Relaxed structures: Ge0.90625Sn0.09375/Si0.46875Ge0.53125 on Si0.25Ge0.75(001)

Each layer is strained to the substrate's lattice, and an alloy is one quasirandom cell.

A superlattice of the two layers (Ge73Si20Sn3), relaxed in r2SCAN:
96
Lattice="7.9139 0 0 0 7.9139 0 0 0 34.0285" pbc="T T T"
Ge 3.973 -0.001 0.736
Ge 7.9 0.004 0.784
Ge 7.897 3.949 0.804
Ge 3.977 3.954 0.754
Ge 1.993 0.01 2.153
Ge 1.993 3.945 2.191
Ge 5.923 3.959 2.239
Ge 5.924 7.906 2.221
Ge 1.997 1.952 3.608
Ge 1.985 5.959 3.574
Ge 5.921 1.971 3.658
Ge 5.927 5.937 3.674
Ge 0.025 1.953 5.034
Ge 0.047 5.952 5.046
Ge 3.935 1.955 5.091
Ge 3.907 5.955 5.062
Ge 0.105 3.942 6.419
Ge 0.026 0.007 6.508
Ge 3.843 3.969 6.463
Ge 3.935 7.896 6.552
Sn 5.949 4.017 7.917
Ge 5.958 7.868 7.925
Ge 1.96 0.018 8.01
Ge 1.953 3.931 7.995
Ge 1.898 5.93 9.396
Ge 1.971 1.975 9.505
Ge 6.035 6.029 9.476
Sn 5.922 1.902 9.595
Ge 0.032 5.957 10.959
Sn 3.944 5.951 10.965
Ge 0.104 1.965 11.065
Ge 3.835 1.96 11.085
Ge 0.025 3.982 12.432
Ge 3.93 3.898 12.526
Ge 0.046 7.895 12.467
Ge 3.912 0.055 12.564
Ge 5.959 0.017 13.897
Ge 5.958 3.94 13.88
Ge 1.954 3.972 13.943
Ge 1.953 7.902 13.978
Ge 5.967 1.987 15.343
Ge 5.941 5.927 15.31
Ge 1.948 1.985 15.367
Ge 1.97 5.933 15.394
Ge 3.963 1.984 16.748
Ge 7.908 1.985 16.813
Ge 3.979 5.932 16.77
Ge 7.888 5.931 16.793
Ge 3.994 0.007 18.188
Ge 0.011 3.962 18.234
Ge 3.944 3.953 18.195
Ge 7.876 7.912 18.227
Si 5.922 0.025 19.619
Ge 5.921 3.932 19.636
Si 1.99 3.962 19.588
Ge 1.991 7.909 19.593
Si 5.908 1.947 20.993
Ge 2.006 2.01 20.98
Ge 2.009 5.903 20.999
Ge 5.906 5.97 21.005
Si 3.98 1.977 22.36
Ge 7.889 1.977 22.369
Ge 0.001 5.936 22.411
Si 3.957 5.936 22.403
Si 3.931 0.013 23.703
Si 3.99 3.944 23.702
Si 0.026 0.014 23.759
Si 7.884 3.943 23.758
Si 1.994 0.032 25.075
Ge 5.921 0.028 25.08
Ge 1.995 3.926 25.075
Si 5.921 3.929 25.079
Si 2.009 1.95 26.453
Si 5.906 2.007 26.455
Ge 5.905 5.904 26.457
Ge 2.009 5.968 26.456
Ge 0.002 1.979 27.801
Si 3.956 1.979 27.797
Si 3.96 5.937 27.849
Ge 7.911 5.937 27.857
Ge 3.994 0.014 29.195
Ge 3.925 3.944 29.193
Ge 7.878 0.017 29.263
Ge 0.031 3.942 29.26
Ge 1.999 0.007 30.617
Si 5.914 0.032 30.642
Si 1.999 3.948 30.625
Ge 5.915 3.925 30.626
Ge 2.015 2.004 32.028
Si 5.901 1.959 32.011
Ge 2.016 5.908 32.015
Ge 5.901 5.957 32.002
Si 3.993 1.981 33.398
Ge 7.878 1.981 33.386
Si 3.966 5.93 33.414
Ge 7.907 5.929 33.403
